Relaxed crystal structures

CaBeSi (P-6m2), relaxed in r2SCAN+rVV10:
{"group": "P-6m2", "cell": {"a": 3.903, "c": 4.309}, "sites": [["Ca", "1a", 0, 0, 0], ["Be", "1d", "1/3", "2/3", 0.5], ["Si", "1f", "2/3", "1/3", 0.5]]}

CaBeSi (P63/mmc), relaxed in r2SCAN+rVV10:
{"group": "P6_3/mmc", "cell": {"a": 3.95, "c": 8.378}, "sites": [["Ca", "2a", 0, 0, 0], ["Be", "2c", "1/3", "2/3", 0.25], ["Si", "2d", "1/3", "2/3", 0.75]]}

CaBeGe (P4/nmm), relaxed in r2SCAN+rVV10:
{"group": "P4/nmm", "origin": 2, "cell": {"a": 4.06, "c": 6.712}, "sites": [["Ca", "2c", 0.25, 0.25, 0.3183], ["Be", "2a", 0.75, 0.25, 0], ["Ge", "2c", 0.25, 0.25, 0.7995]]}

CaBeGe (P-6m2), relaxed in r2SCAN+rVV10:
{"group": "P-6m2", "cell": {"a": 3.938, "c": 4.314}, "sites": [["Ca", "1a", 0, 0, 0], ["Be", "1d", "1/3", "2/3", 0.5], ["Ge", "1f", "2/3", "1/3", 0.5]]}

CaCuSi (P63/mmc), relaxed in r2SCAN+rVV10:
{"group": "P6_3/mmc", "cell": {"a": 4.014, "c": 8.539}, "sites": [["Ca", "2a", 0, 0, 0], ["Cu", "2c", "1/3", "2/3", 0.25], ["Si", "2d", "1/3", "2/3", 0.75]]}

CaBeB (P-6m2), relaxed in r2SCAN+rVV10:
{"group": "P-6m2", "cell": {"a": 3.496, "c": 4.197}, "sites": [["Ca", "1a", 0, 0, 0], ["Be", "1d", "1/3", "2/3", 0.5], ["B", "1f", "2/3", "1/3", 0.5]]}

CaBeB (Pmma), relaxed in r2SCAN+rVV10:
{"group": "Pmma", "cell": {"a": 3.288, "b": 4.321, "c": 6.199}, "sites": [["Ca", "2e", 0.25, 0, 0.7636], ["B", "2f", 0.25, 0.5, 0.0525], ["Be", "2f", 0.25, 0.5, 0.3814]]}

CaBeSi (I41md), relaxed in r2SCAN+rVV10:
{"group": "I4_1md", "cell": {"a": 4.033, "c": 13.747}, "sites": [["Ca", "4a", 0, 0, 0], ["Be", "4a", 0, 0, 0.5843], ["Si", "4a", 0, 0, 0.4156]]}

CaAlSi (I41md), relaxed in r2SCAN+rVV10:
{"group": "I4_1md", "cell": {"a": 4.226, "c": 14.664}, "sites": [["Ca", "4a", 0, 0, 0], ["Al", "4a", 0, 0, 0.5824], ["Si", "4a", 0, 0, 0.4174]]}

LiCaSi (Immm), relaxed in r2SCAN:
{"group": "Immm", "cell": {"a": 4.593, "b": 7.416, "c": 7.584}, "sites": [["Ca", "4h", 0, 0.2519, 0.5], ["Si", "4i", 0, 0, 0.1582], ["Li", "4j", 0.5, 0, 0.3147]]}

LiCaSi (P-6m2), relaxed in r2SCAN+rVV10:
{"group": "P-6m2", "cell": {"a": 4.595, "c": 3.413}, "sites": [["Ca", "1a", 0, 0, 0], ["Li", "1d", "1/3", "2/3", 0.5], ["Si", "1f", "2/3", "1/3", 0.5]]}

LiCaSi (P-6m2), relaxed in r2SCAN+rVV10:
{"group": "P-6m2", "cell": {"a": 4.628, "c": 6.75}, "sites": [["Ca", "1a", 0, 0, 0], ["Ca", "1b", 0, 0, 0.5], ["Li", "2h", "1/3", "2/3", 0.233], ["Si", "2i", "2/3", "1/3", 0.2059]]}

CaZnSi (P63/mmc), relaxed in r2SCAN+rVV10:
{"group": "P6_3/mmc", "cell": {"a": 4.187, "c": 8.216}, "sites": [["Ca", "2a", 0, 0, 0], ["Zn", "2c", "1/3", "2/3", 0.25], ["Si", "2d", "1/3", "2/3", 0.75]]}
